Relaxed surfaces of MoC4Ta4 (P3m1)

Miller indices refer to the conventional cell with roughly a = 3.1 Å, c = 12.6 Å. A slab's termination, or an adsorbate's site, needn't be the most stable one. Unless it was free, the lattice is the bulk crystal's, which may come from another functional.

A (10-13) slab (20 C, 5 Mo and 20 Ta atoms), relaxed in r2SCAN with the first 9 atoms held:
45
Lattice="3.1312 0 0 1.5656 14.9271 0 0 0 24.5447" pbc="T T F"
Ta 1.566 5.055 11.997
Ta 1.566 1.97 12.148
C 3.131 3.565 12.106
C 3.131 0.382 12.194
Ta 3.131 10.557 12.339
C 1.566 12.143 12.292
Ta 3.131 13.744 12.254
C 1.566 8.967 12.384
Mo 3.131 7.56 12.547
C 3.132 6.549 7.496
C 3.132 3.364 7.573
C 3.131 0.225 7.672
Ta 1.567 4.952 7.73
Ta 1.567 7.988 7.693
Ta 1.566 1.801 7.805
C 1.565 11.978 7.752
Ta 3.13 13.586 7.916
Mo 3.131 10.61 8.08
C 1.566 5.024 9.827
Ta 3.133 6.524 9.795
C 1.566 1.874 9.898
Ta 3.132 3.458 9.893
Ta 3.131 0.299 9.972
C 3.131 13.635 10.02
C 3.131 10.456 10.111
Ta 1.565 12.048 10.079
Mo 1.564 9.014 10.245
Ta 3.132 3.579 14.313
Ta 3.132 0.47 14.415
C 1.566 2.062 14.38
Ta 1.566 12.267 14.525
C 3.131 13.82 14.464
Ta 1.565 9.078 14.587
C 3.131 10.658 14.587
Mo 1.564 6.095 14.716
C 3.131 7.512 14.68
Ta 1.566 2.012 16.507
Ta 3.132 13.866 16.569
Ta 3.132 10.758 16.685
C 3.131 0.562 16.762
Mo 3.131 4.664 16.757
Ta 3.13 7.604 16.766
C 1.566 12.306 16.835
C 1.565 9.17 16.888
C 1.565 6.002 16.991

A (10-15) slab (24 C, 6 Mo and 24 Ta atoms), relaxed in r2SCAN with the first 24 atoms held:
54
Lattice="3.1312 0 0 1.5656 18.4518 0 0 0 26.6244" pbc="T T F"
Mo 1.566 14.485 11.129
Ta 1.566 7.173 11.203
C 3.131 15.889 11.317
C 3.131 8.729 11.556
Ta 1.566 17.44 11.665
Ta 1.566 10.2 11.817
C 1.566 0.537 12.01
Ta 3.131 2.098 12.368
C 1.566 3.63 12.696
Ta 3.131 5.18 13.042
Mo 3.131 12.492 12.968
C 1.566 13.896 13.156
C 1.566 6.736 13.395
Ta 3.131 15.448 13.504
Ta 3.131 8.208 13.657
C 1.566 16.996 13.849
Ta 1.566 0.106 14.208
C 3.131 1.638 14.535
Mo 1.566 10.5 14.807
Ta 1.566 3.188 14.882
C 3.131 11.904 14.995
C 3.131 4.743 15.234
Ta 1.566 13.455 15.343
Ta 1.566 6.215 15.496
Mo 3.131 0.204 7.621
C 1.565 1.537 7.557
Ta 3.131 3.043 8.157
C 1.566 4.607 8.263
Ta 3.131 6.064 8.785
C 1.566 7.661 8.948
Mo 3.131 16.448 9.36
Ta 3.132 9.152 9.478
C 1.566 17.852 9.454
C 1.566 10.784 9.615
Ta 1.565 0.984 9.867
Ta 3.132 12.151 10.088
C 3.131 2.544 10.194
Ta 1.566 4.087 10.541
C 3.131 5.644 10.83
C 3.131 14.987 15.72
Ta 1.565 16.564 16.028
Mo 3.132 8.62 16.411
C 3.131 18.086 16.355
Ta 3.131 1.184 16.671
C 1.566 9.872 16.944
C 1.566 2.743 17.06
Ta 3.132 11.493 17.077
Ta 3.131 4.198 17.294
C 1.566 12.98 17.576
Ta 3.132 14.579 17.772
C 1.566 16.027 18.301
Ta 3.131 17.58 18.389
C 3.131 0.676 18.979
Ta 1.566 2.087 19.036

A (10-16) slab (28 C, 7 Mo and 28 Ta atoms), relaxed in r2SCAN with the first 27 atoms held:
63
Lattice="3.1312 0 0 0 20.527 0 0 0 28.4288" pbc="T T F"
Ta 1.566 6.806 11.829
C 1.566 0.124 12.038
C 0 8.324 12.32
Mo 1.566 14.095 12.41
Ta 0 1.647 12.535
Ta 1.566 9.766 12.712
C 0 15.477 12.723
C 1.566 3.144 12.998
Ta 1.566 16.991 13.209
Ta 0 4.657 13.482
C 0 18.502 13.691
C 1.566 6.174 13.973
Mo 0 11.946 14.063
Ta 1.566 20.025 14.188
Ta 0 7.617 14.365
C 1.566 13.327 14.377
C 0 0.995 14.652
Ta 0 14.841 14.862
Ta 1.566 2.507 15.136
C 1.566 16.353 15.345
C 0 4.025 15.626
Mo 1.566 9.797 15.717
Ta 0 17.876 15.842
Ta 1.566 5.467 16.019
C 0 11.178 16.03
C 1.566 19.372 16.305
Ta 1.566 12.692 16.516
Mo 0 0.173 7.634
C 1.566 1.51 7.701
Ta 0 2.961 8.426
C 1.566 4.51 8.675
Mo 1.566 18.372 9.182
Ta 0 5.92 9.322
C 0 19.755 9.393
C 1.566 7.492 9.627
Ta 1.566 0.766 9.953
Ta 0 8.932 10.288
C 0 2.288 10.406
C 1.566 10.543 10.571
Mo 0 16.259 10.799
Ta 1.566 3.79 10.901
C 1.566 17.604 11.069
Ta 0 11.862 11.164
C 0 5.318 11.32
Ta 0 19.131 11.545
Ta 0 0.372 16.799
C 0 14.182 17.03
Mo 0 7.778 17.149
C 1.566 1.898 17.296
Ta 1.566 15.728 17.466
Ta 0 3.316 17.635
C 1.566 8.979 17.789
C 0 17.205 17.944
Ta 0 10.581 18.067
Ta 1.566 18.723 18.386
C 1.566 12.017 18.696
C 0 20.231 18.932
Ta 0 13.59 19.034
Ta 1.566 1.123 19.274
C 1.566 14.987 19.687
Ta 0 16.522 19.919
C 1.566 18.007 20.648
Ta 0 19.401 20.838

A (10-12) slab (20 C, 5 Mo and 20 Ta atoms), relaxed in r2SCAN with the first 17 atoms held:
45
Lattice="3.1312 0 0 0 13.64 0 0 0 27.4657" pbc="T T F"
C 1.566 0.187 11.535
Ta 0 12.272 11.846
C 1.566 10.712 12.155
Ta 1.566 6.79 12.426
Mo 0 9.352 12.551
C 0 5.339 12.782
Ta 1.566 3.773 13.089
C 0 2.216 13.399
Ta 1.566 0.682 13.72
C 0 12.749 14.023
Ta 1.566 11.193 14.334
C 0 9.634 14.644
Ta 0 5.712 14.914
Mo 1.566 8.274 15.039
C 1.566 4.26 15.27
Ta 0 2.695 15.577
C 1.566 1.137 15.887
C 0 7.475 7.762
Ta 1.566 8.865 7.786
Ta 1.566 5.942 8.27
C 0 4.37 8.367
Ta 1.566 2.874 8.847
C 0 1.307 8.969
Ta 1.566 13.442 9.469
C 0 11.864 9.559
Ta 0 7.874 10.022
Mo 1.566 10.528 10.017
C 1.566 6.38 10.313
Ta 0 4.845 10.647
C 1.566 3.29 10.894
Ta 0 1.751 11.236
Ta 0 13.25 16.195
C 1.566 11.681 16.524
Ta 0 10.129 16.771
C 1.566 8.59 17.137
Mo 0 7.185 17.432
Ta 1.566 4.541 17.475
C 0 3.12 17.868
Ta 1.566 1.513 17.953
C 0 0.033 18.476
Ta 1.566 12.13 18.573
C 0 10.607 19.042
Ta 1.566 9.073 19.166
Mo 1.566 6.257 19.622
C 0 7.533 19.677

A (0001) slab (4 C, 1 Mo and 4 Ta atoms), relaxed in r2SCAN with the first 3 atoms held:
9
Lattice="3.1312 0 0 -1.5656 2.7117 0 0 0 25.0152" pbc="T T F"
C 0 0 11.152
Ta 1.566 0.904 12.475
C 0 1.808 13.755
Mo 0 0 7.494
C 1.566 0.904 8.519
Ta 0 1.808 9.852
Ta 0 0 15.081
C 1.566 0.904 16.394
Ta 0 1.808 17.534
